Relaxed point defects in RaZrO3 (Pm-3m)

Each is one defect in a periodic cell, named by the atoms that it adds and removes. Nearby atoms may have rearranged, and its site needn't be the most stable one. Unless it was free, the lattice is the bulk crystal's, which may come from another functional.

One O vacancy (O29Ra10Zr10, charge +2), relaxed in r2SCAN:
49
Lattice="-8.4902 0 -4.2451 0 -8.4902 -4.2451 -4.2451 0 8.4902" pbc="T T T"
O -6.459 -8.44 -6.368
O -6.524 -6.366 -4.3
Ra -8.502 -4.197 -4.209
O -4.292 -6.373 -2.187
O -6.384 -8.483 -2.127
O -2.014 -8.435 -2.125
Zr -10.611 -6.368 -2.123
O -8.513 -6.363 -2.061
Zr -6.457 -6.367 -2.12
Zr -2.35 -6.367 -2.132
O -2.023 -4.296 -2.125
O -6.369 -4.246 -2.129
O -8.483 -2.148 -2.128
Zr -6.372 -2.122 -2.128
O -4.241 -2.124 -2.124
Zr -2.112 -2.124 -2.118
O -2.013 -6.37 -0.052
O -6.364 -6.368 -0.002
Ra -8.465 -4.208 -0.016
Ra -4.261 -4.206 0.02
O -10.609 -2.122 0
O -6.353 -2.12 -0.003
O -2.132 -2.118 0.002
Ra -8.499 -0.056 0.042
Ra -4.241 -0.074 -0.004
O -10.717 -6.367 0.05
Zr -10.376 -6.369 2.132
Zr -6.272 -6.369 2.124
O -4.218 -6.373 2.06
O -10.713 -4.3 2.123
O -6.343 -4.252 2.126
O -2.124 -4.242 2.122
O -8.495 -2.157 2.118
Zr -10.623 -2.13 2.119
Zr -6.364 -2.122 2.122
O -4.232 -2.087 2.127
Zr -2.106 -2.117 2.126
O -10.604 -0.003 2.123
O -8.436 -6.362 2.184
Ra -8.488 -4.172 4.247
Ra -4.229 -4.19 4.203
O -10.596 -2.129 4.243
O -6.374 -2.125 4.246
Ra -12.717 -0.053 4.207
Ra -8.467 -0.041 4.226
O -6.204 -6.37 4.297
Ra -4.264 -0.036 4.263
O -4.245 -2.098 6.371
O -6.36 0 6.373

One O vacancy (O29Ra10Zr10, charge +1, atomic moments summing to 0.3 μB), loosely relaxed in r2SCAN:
49
Lattice="-8.4902 0 -4.2451 0 -8.4902 -4.2451 -4.2451 0 8.4902" pbc="T T T"
O -6.401 -8.469 -6.369
O -6.429 -6.367 -4.265
Ra -8.493 -4.235 -4.249
Ra -8.479 -0.01 -4.237
O -4.253 -6.376 -2.164
O -6.377 -8.487 -2.122
O -2.074 -8.466 -2.124
Zr -10.609 -6.368 -2.123
O -8.495 -6.364 -2.102
Zr -6.41 -6.368 -2.12
Zr -2.249 -6.367 -2.125
O -2.08 -4.269 -2.121
O -6.367 -4.248 -2.126
O -8.483 -2.139 -2.124
Zr -6.366 -2.124 -2.126
O -4.242 -2.12 -2.124
Zr -2.118 -2.125 -2.12
O -10.652 -6.366 0.02
O -6.364 -6.369 0
O -2.077 -6.369 -0.023
Ra -8.471 -4.224 -0.005
Ra -4.257 -4.223 0
O -10.609 -2.125 0
O -6.359 -2.122 -0.001
O -2.125 -2.121 0
Ra -8.493 -0.015 0.002
Ra -4.242 -0.042 0.002
Zr -10.483 -6.371 2.123
Zr -6.319 -6.367 2.122
O -4.233 -6.372 2.099
O -10.652 -4.269 2.125
O -6.353 -4.249 2.121
O -2.124 -4.244 2.12
Zr -10.614 -2.125 2.12
O -8.491 -2.139 2.123
Zr -6.364 -2.122 2.122
O -4.236 -2.11 2.122
Zr -2.114 -2.119 2.125
O -10.608 -0.001 2.123
O -8.477 -6.36 2.163
Ra -4.24 -4.231 4.247
O -10.601 -2.126 4.243
O -6.37 -2.121 4.245
Ra -8.475 -0.019 4.237
Ra -4.253 -0.023 4.241
O -6.297 -6.37 4.262
Ra -8.48 -4.205 4.254
O -4.245 -2.106 6.369
O -6.361 0.001 6.369

One Ra vacancy (O30Ra9Zr10, charge -2), relaxed in r2SCAN:
49
Lattice="-8.4902 0 -4.2451 0 -8.4902 -4.2451 -4.2451 0 8.4902" pbc="T T T"
O -6.286 -8.488 -6.306
O -8.484 -6.303 -6.306
Ra -8.488 -8.487 -4.27
O -6.353 -6.363 -4.25
Ra -8.497 -4.242 -4.241
Zr -2.08 -6.4 -2.155
Zr -6.391 -2.082 -2.167
Zr -10.648 -6.398 -2.106
O -8.489 -6.364 -2.147
Zr -6.366 -6.359 -2.127
O -4.245 -6.373 -2.116
O -6.362 -4.243 -2.125
O -2.127 -4.248 -2.134
O -8.482 -2.18 -2.056
O -4.243 -2.131 -2.137
Zr -2.097 -2.103 -2.092
O -6.384 -6.374 -0.009
O -2.119 -6.352 -0.009
O -10.544 -6.309 -0.011
Ra -8.491 -4.246 0.013
Ra -4.24 -4.249 -0.023
O -2.185 -2.185 -0.005
O -10.612 -2.14 -0.007
O -6.346 -2.12 -0.007
Ra -4.225 -0.005 -0.003
O -4.247 -6.314 2.042
O -10.548 -0.001 2.036
Zr -10.633 -6.393 2.081
O -8.486 -6.364 2.122
O -6.368 -4.252 2.111
O -10.603 -4.245 2.12
O -2.12 -4.246 2.115
Zr -10.649 -2.096 2.143
O -8.486 -2.122 2.1
Zr -6.363 -2.136 2.115
O -4.241 -2.128 2.132
Zr -2.082 -2.099 2.094
O -6.366 -0.002 2.113
Zr -6.339 -6.413 2.156
O -2.184 -0.002 2.194
O -6.428 -6.314 4.24
Ra -4.23 -4.255 4.23
Ra -8.487 -4.247 4.241
O -10.546 -2.18 4.235
O -6.376 -2.131 4.233
Ra -8.505 -0.002 4.237
Ra -4.245 -0.007 4.258
O -4.246 -2.19 6.29
O -6.443 -0.007 6.291

One Zr vacancy (O30Ra10Zr9, charge -4), loosely relaxed in r2SCAN:
49
Lattice="-8.4902 0 -4.2451 0 -8.4902 -4.2451 -4.2451 0 8.4902" pbc="T T T"
O -8.671 -6.376 -6.363
Ra -8.37 -8.364 -4.385
Ra -4.386 -8.364 -4.38
Ra -8.348 -4.39 -4.416
Ra -4.389 -4.391 -4.381
O -2.124 -6.367 -4.244
O -6.369 -2.122 -4.244
O -6.366 -6.385 -4.058
O -10.615 -8.442 -2.17
Zr -10.601 -6.341 -2.158
O -8.492 -6.366 -2.122
Zr -6.384 -6.392 -2.086
O -4.279 -6.374 -2.083
Zr -2.149 -6.362 -2.14
O -6.367 -4.291 -2.074
O -2.144 -4.227 -2.128
O -8.512 -2.152 -2.131
Zr -6.395 -2.175 -2.104
O -4.242 -2.156 -2.113
Zr -2.124 -2.121 -2.122
O -6.375 -0.206 -2.093
O -10.618 -6.346 -0.186
O -6.33 -6.385 0.046
O -2.162 -6.349 -0.045
Ra -4.253 -4.226 0.002
O -6.367 -2.162 0.036
O -10.614 -2.083 -0.035
O -2.142 -2.127 -0.016
Ra -12.591 -8.343 0.137
Ra -8.614 -4.37 0.143
Ra -8.642 -8.342 0.168
O -8.313 -6.359 2.117
Zr -6.346 -6.369 2.142
O -4.216 -6.359 2.085
O -2.144 -4.212 2.079
O -10.607 -4.036 2.096
Zr -10.591 -2.066 2.106
O -8.471 -2.091 2.133
O -4.246 -2.122 2.124
Zr -2.123 -2.111 2.083
O -2.161 -0.009 2.095
O -6.332 -4.233 2.15
Zr -6.371 -2.131 2.164
O -6.35 -0.031 2.169
Ra -4.239 -0.018 4.246
O -6.351 -2.116 4.262
Ra -4.113 -4.365 4.384
O -4.251 -2.087 6.358
O -6.352 -0.016 6.373

One Zr vacancy (O30Ra10Zr9, charge -3, atomic moments summing to 0.9 μB), loosely relaxed in r2SCAN:
49
Lattice="-8.4902 0 -4.2451 0 -8.4902 -4.2451 -4.2451 0 8.4902" pbc="T T T"
Ra -8.355 -8.374 -8.363
O -8.68 -6.369 -6.397
Ra -8.373 -8.393 -4.372
Ra -4.381 -8.387 -4.371
Ra -8.357 -4.351 -4.391
Ra -4.387 -4.357 -4.37
O -2.125 -6.365 -4.244
O -6.37 -2.12 -4.245
O -6.38 -6.385 -4.072
O -10.617 -8.436 -2.167
Zr -10.586 -6.336 -2.151
O -8.492 -6.367 -2.121
Zr -6.399 -6.396 -2.092
O -4.29 -6.373 -2.085
Zr -2.19 -6.36 -2.127
O -6.366 -4.297 -2.076
O -2.145 -4.234 -2.121
O -8.512 -2.153 -2.129
Zr -6.395 -2.19 -2.102
O -4.243 -2.157 -2.109
Zr -2.125 -2.121 -2.122
O -6.374 -0.203 -2.105
O -10.603 -6.35 -0.171
O -6.372 -6.376 0.043
O -2.122 -6.356 -0.041
Ra -4.246 -4.216 0.004
O -6.365 -2.157 0.033
O -10.62 -2.085 -0.031
O -2.143 -2.121 -0.017
Ra -8.614 -4.34 0.126
Ra -8.625 -8.383 0.151
Zr -6.304 -6.373 2.129
O -4.203 -6.361 2.086
O -6.329 -4.239 2.14
O -2.144 -4.215 2.076
O -10.61 -4.041 2.107
Zr -10.59 -2.053 2.103
O -8.472 -2.09 2.13
O -4.247 -2.121 2.123
Zr -2.121 -2.113 2.077
O -2.165 -0.004 2.107
O -8.303 -6.363 2.153
Zr -6.374 -2.129 2.169
O -6.35 -0.028 2.169
Ra -4.249 -0.026 4.242
O -6.349 -2.123 4.263
Ra -4.11 -4.348 4.369
O -4.25 -2.087 6.355
O -6.347 -0.009 6.367

One interstitial Ra atom (O30Ra11Zr10, charge +2), loosely relaxed in r2SCAN:
51
Lattice="-8.4902 0 -4.2451 0 -8.4902 -4.2451 -4.2451 0 8.4902" pbc="T T T"
O -6.474 -8.467 -6.475
O -8.452 -6.16 -6.212
Ra -4.149 -8.461 -4.195
O -6.278 -6.367 -4.221
Ra -8.403 -4.536 -4.227
O -6.186 -2.286 -4.235
Ra -8.49 -1.375 -4.201
O -1.972 -8.472 -2.23
O -8.45 -6.377 -2.199
Zr -10.499 -6.314 -2.165
Zr -2.208 -2.112 -2.159
O -6.343 -8.465 -2.104
Zr -6.319 -6.386 -2.08
Zr -2.204 -6.305 -2.06
O -6.272 -4.256 -2.055
O -10.59 -4.22 -2.101
O -2.205 -4.214 -2.09
O -4.234 -2 -2.129
O -10.711 -8.458 -1.975
O -4.231 -6.419 -2.008
Zr -6.276 -2.16 -2.013
O -8.446 -2.286 -1.905
Ra -8.439 -0.009 -0.075
Ra -8.534 -8.464 -0.012
O -6.448 -6.398 0.014
O -2.063 -6.392 0.015
O -10.375 -6.176 0.008
Ra -8.46 -4.226 -0.012
Ra -4.221 -4.216 0.047
O -2.311 -2.263 0.033
O -10.621 -2.049 0.025
O -6.235 -2.043 0.026
Ra -4.244 -8.439 0.114
O -4.24 -6.157 1.942
O -8.456 -2.022 2.05
Zr -6.409 -6.283 2.054
O -10.479 -4.225 2.129
O -6.412 -4.185 2.093
Zr -10.482 -2.138 2.099
Zr -6.367 -2.055 2.12
O -8.451 -6.439 2.169
Zr -10.475 -6.331 2.198
O -4.236 -2.063 2.237
Zr -2.184 -2.13 2.205
O -6.212 -8.464 2.269
Ra -4.196 -7.068 4.236
O -6.498 -6.154 4.277
Ra -8.462 -4.223 4.265
Ra -4.283 -3.903 4.268
O -6.409 -2.074 4.26
O -4.232 -2.281 6.249

One interstitial Ra atom (O30Ra11Zr10, charge +3, atomic moments summing to 0.9 μB), loosely relaxed in r2SCAN:
51
Lattice="-8.4902 0 -4.2451 0 -8.4902 -4.2451 -4.2451 0 8.4902" pbc="T T T"
O -6.47 -8.476 -6.461
Zr -6.248 -6.343 -6.272
O -8.456 -6.176 -6.201
Ra -4.143 -8.456 -4.195
O -6.278 -6.364 -4.216
Ra -8.411 -4.54 -4.216
O -6.185 -2.295 -4.225
Ra -8.429 -1.374 -4.201
O -1.969 -8.463 -2.231
O -8.465 -6.378 -2.174
Zr -10.515 -6.324 -2.169
O -6.342 -8.466 -2.103
Zr -6.318 -6.386 -2.089
O -6.274 -4.251 -2.052
O -10.588 -4.22 -2.103
O -2.195 -4.218 -2.087
O -4.224 -2.015 -2.114
O -10.717 -8.468 -1.974
O -4.226 -6.41 -2.018
Zr -2.202 -6.302 -2.012
Zr -6.267 -2.161 -1.963
O -8.436 -2.277 -1.898
Ra -8.431 0 -0.065
Ra -8.542 -8.473 -0.011
O -6.451 -6.393 -0.005
O -2.076 -6.398 0.025
O -10.449 -6.209 0.017
Ra -8.474 -4.24 -0.02
O -2.237 -2.23 0.022
O -10.608 -2.042 0.015
O -6.233 -2.049 0.044
Ra -4.253 -8.441 0.103
Ra -4.211 -4.202 0.058
O -4.249 -6.165 1.937
Zr -6.418 -6.282 2.003
O -10.491 -4.222 2.127
O -6.41 -4.191 2.091
Zr -10.483 -2.139 2.051
Zr -6.366 -2.057 2.128
O -8.459 -2.03 2.059
O -8.461 -6.425 2.152
O -4.22 -2.064 2.214
Zr -2.169 -2.118 2.209
O -6.216 -8.455 2.255
Ra -4.256 -7.071 4.24
O -6.5 -6.146 4.264
Ra -8.464 -4.221 4.265
Ra -4.273 -3.898 4.257
O -6.407 -2.077 4.255
O -4.229 -2.264 6.24
Zr -6.436 -2.098 6.31

One interstitial Zr atom (O30Ra10Zr11, charge +4), loosely relaxed in r2SCAN:
51
Lattice="-8.4902 0 -4.2451 0 -8.4902 -4.2451 -4.2451 0 8.4902" pbc="T T T"
O -6.873 -8.096 -6.846
O -8.455 -6.004 -6.35
Zr -6.087 -6.233 -6.116
O -6.363 -6.44 -4.17
Ra -8.483 -4.344 -4.226
O -6.351 -2.196 -4.245
Zr -10.5 -6.355 -2.174
O -4.228 -6.422 -2.167
O -2.271 -4.267 -2.167
Zr -2.274 -2.188 -2.209
O -4.316 -2.01 -2.159
Zr -2.23 -6.367 -2.052
O -6.321 -4.257 -2.085
Zr -6.395 -2.267 -2.145
O -8.49 -2.214 -2.127
O -8.452 -6.362 -2.038
Zr -6.34 -6.436 -2.033
Ra -0.179 -0.855 -0.225
Ra -8.471 -0.018 -0.053
Ra -8.511 -8.489 0.012
O -2.111 -6.391 0.025
Ra -8.431 -4.24 0.016
Ra -4.246 -4.23 0.041
O -2.235 -2.263 -0.023
O -10.584 -2.137 0.002
O -6.353 -2.008 -0.049
O -6.216 -6.402 0.085
O -10.57 -6.037 0.055
Ra -4.175 -0.082 0.07
Zr -12.344 -6.811 0.405
O -6.309 -4.279 2.15
O -2.154 -4.263 2.082
Zr -10.51 -2.132 2.098
O -8.458 -2.099 2.084
Zr -6.382 -2.098 2.071
O -4.242 -2.072 2.145
O -2.019 -0.006 2.098
Zr -6.265 -6.42 2.155
O -10.427 -4.234 2.219
Zr -2.132 -2.168 2.161
O -10.595 -0.004 2.214
O -6.361 -0.001 2.176
O -8.354 -6.465 2.289
O -4.119 -6.5 2.509
Ra -4.301 -3.89 4.183
O -6.423 -2.119 4.217
Ra -8.434 -4.209 4.266
Ra -4.231 -0.033 4.276
O -5.973 -6.49 4.351
O -4.249 -2.286 6.274
O -6.321 -0.051 6.375

One interstitial Zr atom (O30Ra10Zr11, charge +3, atomic moments summing to 0.8 μB), loosely relaxed in r2SCAN:
51
Lattice="-8.4902 0 -4.2451 0 -8.4902 -4.2451 -4.2451 0 8.4902" pbc="T T T"
O -6.77 -8.234 -6.762
Zr -6.13 -6.24 -6.153
O -8.495 -6.087 -6.24
Ra -8.467 -8.488 -4.295
O -6.371 -2.203 -4.261
O -6.325 -6.426 -4.152
Ra -8.484 -4.336 -4.222
Zr -10.517 -6.354 -2.166
O -2.271 -4.262 -2.174
Zr -6.408 -2.194 -2.156
Zr -2.283 -2.194 -2.221
O -4.322 -2.003 -2.166
O -6.358 -8.485 -2.066
O -8.439 -6.358 -2.095
O -4.225 -6.404 -2.149
Zr -2.204 -6.373 -2.069
O -6.33 -4.223 -2.085
O -8.507 -2.21 -2.133
Zr -6.338 -6.411 -2.05
Ra -0.215 -0.831 -0.241
Ra -8.502 -8.467 0.006
O -2.137 -6.389 0.024
O -10.428 -6.133 0.005
Ra -8.425 -4.239 0.006
Ra -4.252 -4.229 0.033
O -2.243 -2.259 -0.028
O -10.596 -2.129 -0.001
O -6.355 -2 -0.047
O -6.226 -6.388 0.09
Ra -4.188 -0.06 0.067
Zr -12.247 -6.859 0.476
O -6.309 -4.265 2.146
O -2.158 -4.257 2.095
Zr -10.522 -2.129 2.095
O -8.466 -2.104 2.079
Zr -6.384 -2.091 2.075
O -2.046 -0.017 2.102
Zr -6.263 -6.413 2.178
O -10.469 -4.227 2.171
Zr -2.142 -2.165 2.162
O -4.252 -2.08 2.153
O -10.595 -0.011 2.198
O -8.335 -6.445 2.295
O -4.105 -6.475 2.5
Ra -4.308 -3.921 4.189
O -6.427 -2.125 4.213
Ra -8.468 -4.219 4.257
Ra -4.239 -0.021 4.273
O -5.975 -6.465 4.36
O -4.265 -2.274 6.268
O -6.329 -0.051 6.37

O in place of one Ra atom (O31Ra9Zr10, charge -2), loosely relaxed in r2SCAN:
50
Lattice="-8.4902 0 -4.2451 0 -8.4902 -4.2451 -4.2451 0 8.4902" pbc="T T T"
O -6.273 -8.474 -6.307
O -8.463 -6.283 -6.314
Ra -8.478 -8.456 -4.267
O -2.173 -6.372 -4.262
O -6.336 -6.349 -4.254
Ra -8.391 -4.271 -4.252
Ra -4.274 -8.425 -4.243
O -2.117 -4.239 -2.257
O -10.535 -8.471 -2.228
Zr -2.066 -6.366 -2.156
O -8.467 -6.347 -2.156
Zr -6.378 -2.06 -2.17
O -6.349 -8.471 -2.122
O -4.233 -6.352 -2.116
Zr -10.638 -6.342 -2.118
Zr -6.355 -6.344 -2.127
O -6.332 -4.216 -2.147
O -8.457 -2.172 -2.062
O -4.194 -2.088 -2.079
O -10.592 -4.24 -2.012
O -2.154 -8.434 -1.891
Ra -8.506 -8.458 -0.031
Ra -4.218 -8.457 0.01
O -10.523 -6.328 -0.006
O -6.378 -6.304 -0.027
O -2.097 -6.24 0.001
Ra -4.306 -4.286 -0.03
Ra -8.486 -4.227 0.009
O -2.128 -2.71 -0.01
O -10.586 -2.118 -0.019
O -6.342 -2.105 -0.007
O -1.83 -1.256 -0.008
O -6.432 -8.446 1.882
O -4.239 -6.302 2.037
Zr -10.62 -6.376 2.056
O -8.474 -6.336 2.119
O -10.583 -4.226 2.107
O -6.338 -4.223 2.127
Zr -10.634 -2.061 2.144
O -8.459 -2.103 2.098
Zr -6.347 -2.117 2.101
O -4.195 -2.083 2.062
Zr -2.056 -2.047 2.131
Zr -6.332 -6.419 2.153
Ra -8.461 -4.238 4.231
Ra -4.218 -4.248 4.224
O -10.501 -2.148 4.235
O -6.334 -2.111 4.237
O -4.222 -2.179 6.284
Zr -6.318 -2.066 6.347

O in place of one Ra atom (O31Ra9Zr10, charge -4), loosely relaxed in r2SCAN:
50
Lattice="-8.4902 0 -4.2451 0 -8.4902 -4.2451 -4.2451 0 8.4902" pbc="T T T"
Zr -6.739 -6.467 -6.528
O -8.471 -6.424 -5.356
Ra -4.228 -8.451 -4.298
O -6.158 -6.416 -4.256
O -2.401 -6.352 -4.327
Ra -4.26 -4.363 -4.309
Ra -8.498 -4.194 -4.167
Zr -1.745 -6.457 -2.255
Zr -10.664 -6.433 -2.155
O -8.476 -6.397 -2.217
Zr -6.323 -6.401 -2.205
O -2.003 -4.312 -2.178
O -4.237 -2.192 -2.17
Zr -6.38 -2.118 -2.173
O -4.253 -6.424 -2.103
O -6.36 -4.266 -2.142
O -8.478 -2.208 -2.061
O -6.323 -0.043 -2.113
Ra -4.228 -8.453 -0.057
O -6.367 -6.412 -0.052
O -10.37 -6.341 -0.105
Ra -4.198 -4.356 -0.105
Ra -8.524 -8.459 0
O -2.273 -6.408 0.004
Ra -8.509 -4.362 -0.001
O -10.617 -2.166 -0.037
O -2.166 -2.218 -0.049
O -6.349 -2.147 -0.034
Ra -8.49 -0.147 0.075
O -8.456 -6.391 1.99
O -4.263 -6.33 2.011
Zr -2.075 -2.099 2.047
O -10.543 -0.068 2.041
Zr -6.389 -6.45 2.135
O -10.746 -4.319 2.066
O -6.338 -4.267 2.051
O -2.126 -4.25 2.069
Zr -10.68 -2.159 2.129
O -8.504 -2.241 2.094
Zr -6.363 -2.178 2.085
O -4.237 -2.093 2.066
O -6.407 -0.061 2.1
O -2.117 -0.036 2.156
Ra -4.226 -4.183 4.068
O -10.563 -2.23 4.214
O -6.371 -2.186 4.196
O -4.25 -6.532 5.088
O -6.438 -0.062 6.249
O -4.251 -2.167 6.259
Zr -6.333 -2.14 6.342

O in place of one Ra atom (O31Ra9Zr10, charge -1, atomic moments summing to 0.9 μB), loosely relaxed in r2SCAN:
50
Lattice="-8.4902 0 -4.2451 0 -8.4902 -4.2451 -4.2451 0 8.4902" pbc="T T T"
O -6.273 -8.48 -6.304
O -8.476 -6.302 -6.309
Ra -8.459 -8.443 -4.239
Ra -4.24 -8.442 -4.249
O -6.35 -6.356 -4.244
O -2.167 -6.334 -4.25
Ra -8.47 -4.267 -4.229
O -10.559 -8.48 -2.195
Zr -2.067 -6.403 -2.151
Zr -6.391 -2.063 -2.157
O -6.347 -8.48 -2.125
Zr -10.647 -6.387 -2.114
O -8.48 -6.351 -2.137
O -4.231 -6.357 -2.12
Zr -6.357 -6.344 -2.122
O -6.347 -4.225 -2.128
O -2.11 -4.23 -2.149
O -4.192 -2.116 -2.095
O -2.179 -8.488 -1.991
O -8.476 -2.159 -2.042
O -1.42 -1.122 -0.383
Ra -8.526 -8.462 -0.024
Ra -4.242 -8.439 0.027
O -10.542 -6.288 -0.015
O -6.358 -6.332 -0.006
O -2.11 -6.326 -0.006
Ra -8.465 -4.256 0.033
Ra -4.247 -4.268 -0.036
O -10.578 -2.153 0.042
O -6.322 -2.107 -0.006
O -2.149 -2.243 0.053
O -6.462 -8.461 1.917
Zr -10.628 -6.385 2.073
O -8.48 -6.344 2.122
O -4.243 -6.302 2.054
O -10.588 -4.239 2.149
O -6.351 -4.235 2.108
O -2.12 -4.207 2.096
O -8.474 -2.109 2.111
Zr -6.357 -2.117 2.08
O -4.213 -2.11 2.118
Zr -6.339 -6.38 2.161
Zr -10.65 -2.085 2.195
Zr -2.074 -2.083 2.307
Ra -8.498 -4.266 4.223
Ra -4.223 -4.302 4.235
O -6.358 -2.129 4.21
O -10.543 -2.162 4.254
O -4.214 -2.235 6.207
Zr -6.333 -2.135 6.218

O in place of one Ra atom (O31Ra9Zr10, charge -3, atomic moments summing to 0.9 μB), relaxed in r2SCAN:
50
Lattice="-8.4902 0 -4.2451 0 -8.4902 -4.2451 -4.2451 0 8.4902" pbc="T T T"
O -8.487 -6.646 -7.503
O -8.476 -6.39 -5.54
Ra -4.229 -8.485 -4.288
O -6.18 -6.412 -4.271
O -2.374 -6.349 -4.319
Ra -8.503 -4.186 -4.196
Zr -10.653 -6.429 -2.159
O -8.466 -6.396 -2.246
Zr -6.329 -6.398 -2.205
Zr -1.929 -6.449 -2.226
O -6.355 -4.273 -2.151
O -2.035 -4.31 -2.187
O -4.235 -2.194 -2.17
Zr -6.379 -2.116 -2.184
O -4.222 -6.415 -2.117
O -8.479 -2.204 -2.075
O -6.282 -0.045 -2.097
O -6.372 -6.412 -0.05
O -10.378 -6.341 -0.097
Ra -4.219 -4.332 -0.079
Ra -8.514 -8.489 -0.039
Ra -4.235 -8.472 -0.035
O -2.263 -6.397 -0.01
Ra -8.496 -4.323 -0.021
O -10.619 -2.172 -0.037
O -6.349 -2.155 -0.037
O -2.174 -2.219 -0.043
Ra -8.495 -0.129 0.034
Zr -10.787 -6.453 1.99
O -8.503 -6.394 2.01
O -10.546 -0.056 2.028
Zr -6.383 -6.444 2.128
O -4.267 -6.341 2.062
O -10.708 -4.312 2.063
O -6.359 -4.276 2.065
O -2.124 -4.26 2.076
O -8.498 -2.211 2.089
Zr -6.363 -2.174 2.082
Zr -10.671 -2.141 2.121
O -4.241 -2.133 2.079
Zr -2.079 -2.107 2.054
O -6.384 -0.053 2.09
O -2.162 -0.039 2.165
Ra -4.223 -4.204 4.113
Ra -8.505 -4.323 4.189
O -10.563 -2.224 4.208
O -6.365 -2.178 4.198
O -4.251 -2.182 6.26
O -6.452 -0.052 6.253
Zr -6.338 -2.134 6.352

O in place of one Zr atom (O31Ra10Zr9, charge -2), loosely relaxed in r2SCAN:
50
Lattice="-8.4902 0 -4.2451 0 -8.4902 -4.2451 -4.2451 0 8.4902" pbc="T T T"
Ra -8.336 -8.365 -8.35
O -8.693 -6.379 -6.339
O -5.645 -6.677 -5.707
Ra -8.411 -8.441 -4.376
O -6.094 -6.215 -4.377
Ra -8.356 -4.321 -4.431
O -8.446 -6.372 -2.36
O -10.628 -8.423 -2.224
Zr -10.547 -6.355 -2.192
O -6.38 -4.368 -2.208
O -2.155 -4.201 -2.169
O -6.507 -0.293 -2.158
O -4.326 -6.398 -2.077
Zr -2.144 -6.365 -2.131
O -8.537 -2.257 -2.134
Zr -6.406 -2.21 -2.094
O -4.26 -2.16 -2.101
Zr -6.365 -6.405 -2.001
O -10.538 -6.362 -0.237
O -2.253 -6.335 -0.067
O -10.62 -2.048 -0.061
O -6.524 -6.384 0.018
Ra -4.223 -4.226 -0.008
O -6.393 -2.235 0.02
O -2.155 -2.106 -0.029
Ra -4.264 -0.051 0.003
Ra -8.672 -8.43 0.143
Ra -8.659 -4.287 0.118
O -10.665 -4 2.027
O -6.37 -0.004 2.033
O -6.504 -8.442 2.103
O -4.3 -6.374 2.086
O -6.415 -4.269 2.128
O -2.198 -4.231 2.055
Zr -10.596 -2.067 2.122
O -8.481 -2.05 2.133
Zr -6.385 -2.134 2.143
O -4.28 -2.135 2.101
Zr -2.108 -2.141 2.097
O -2.175 -0.018 2.066
Zr -6.286 -6.368 2.197
O -8.56 -6.137 2.341
O -6.393 -6.369 4.221
O -10.614 -2.129 4.225
O -6.381 -2.068 4.238
Ra -4.21 -0.04 4.236
Ra -8.503 -4.152 4.258
Ra -4.077 -4.362 4.393
Zr -6.356 -2.102 6.372
O -4.287 -1.998 6.359

O in place of one Zr atom (O31Ra10Zr9, charge -4), loosely relaxed in r2SCAN:
50
Lattice="-8.4902 0 -4.2451 0 -8.4902 -4.2451 -4.2451 0 8.4902" pbc="T T T"
O -8.604 -7.073 -6.374
O -8.624 -5.619 -6.373
Ra -4.359 -8.363 -4.372
Ra -4.376 -4.391 -4.366
Ra -8.346 -8.477 -4.206
Ra -8.339 -4.265 -4.197
O -6.35 -6.376 -4.042
O -10.588 -8.451 -2.189
Zr -10.563 -6.346 -2.159
O -10.556 -4.213 -2.19
O -2.315 -4.2 -2.154
O -8.446 -6.382 -2.072
Zr -6.34 -6.391 -2.085
O -4.211 -6.377 -2.082
Zr -2.111 -6.359 -2.142
O -6.319 -4.286 -2.055
Zr -2.124 -2.16 -2.14
O -8.485 -2.107 -2.129
Zr -6.359 -2.134 -2.083
O -4.216 -2.096 -2.107
O -6.29 -0.202 -2.074
O -10.63 -6.354 -0.199
O -2.02 -6.363 -0.07
Ra -12.594 -8.478 -0.041
O -6.3 -6.386 0.048
Ra -4.217 -4.23 -0.016
O -6.342 -2.174 0.048
O -10.578 -2.08 -0.04
O -2.066 -2.137 -0.026
Ra -8.643 -8.344 0.184
Ra -8.6 -4.393 0.151
O -4.167 -6.34 2.002
O -8.263 -6.381 2.142
Zr -6.303 -6.386 2.14
O -10.459 -4.038 2.087
O -4.219 -2.193 2.113
Zr -10.576 -2.112 2.109
O -8.429 -2.053 2.147
Zr -2.101 -2.073 2.073
O -2.301 -0.04 2.073
O -6.32 -4.242 2.168
Zr -6.351 -2.14 2.168
O -6.277 -0.037 2.166
Ra -4.087 -4.248 4.193
O -10.598 -2.124 4.25
Ra -4.218 -0.01 4.229
O -6.24 -6.378 4.25
O -6.289 -2.112 4.255
O -4.221 -2.149 6.352
O -6.275 -0.021 6.382

O in place of one Zr atom (O31Ra10Zr9, charge -1, atomic moments summing to 0.9 μB), loosely relaxed in r2SCAN:
50
Lattice="-8.4902 0 -4.2451 0 -8.4902 -4.2451 -4.2451 0 8.4902" pbc="T T T"
Ra -8.297 -8.359 -8.316
O -8.695 -6.377 -6.35
O -5.867 -6.36 -5.89
O -6.121 -6.366 -4.536
Ra -8.426 -8.457 -4.361
Ra -8.4 -4.279 -4.389
O -2.202 -6.368 -4.28
O -8.435 -6.377 -2.379
O -6.361 -8.485 -2.216
O -10.623 -8.422 -2.207
Zr -10.521 -6.347 -2.185
O -6.387 -4.364 -2.238
O -2.149 -4.205 -2.158
O -4.359 -6.382 -2.144
Zr -2.147 -6.367 -2.123
O -8.519 -2.191 -2.125
Zr -6.389 -2.19 -2.09
O -4.246 -2.195 -2.111
O -6.364 -0.241 -2.063
Zr -6.384 -6.399 -1.934
O -10.512 -6.347 -0.229
O -2.282 -6.346 -0.071
O -6.53 -6.371 0.047
Ra -4.208 -4.204 0.009
O -6.387 -2.257 0.024
O -10.616 -2.077 -0.044
O -2.132 -2.103 -0.031
Ra -4.243 -0.086 0.012
Ra -8.639 -8.469 0.111
Ra -8.631 -4.256 0.092
O -2.147 -4.225 2.039
O -6.494 -8.435 2.1
O -4.276 -6.355 2.111
O -6.486 -4.289 2.141
O -10.603 -4.015 2.094
O -4.274 -2.16 2.113
Zr -10.593 -2.055 2.133
Zr -6.384 -2.14 2.14
Zr -2.109 -2.132 2.097
O -8.479 -2.035 2.135
O -2.185 -0.019 2.078
Zr -6.223 -6.368 2.209
O -8.742 -6.367 2.339
O -10.618 -2.089 4.247
O -6.379 -2.086 4.233
Ra -4.196 -0.06 4.241
Ra -8.488 -4.168 4.272
Ra -4.062 -4.369 4.409
Zr -6.354 -2.106 6.365
O -4.273 -2.029 6.351
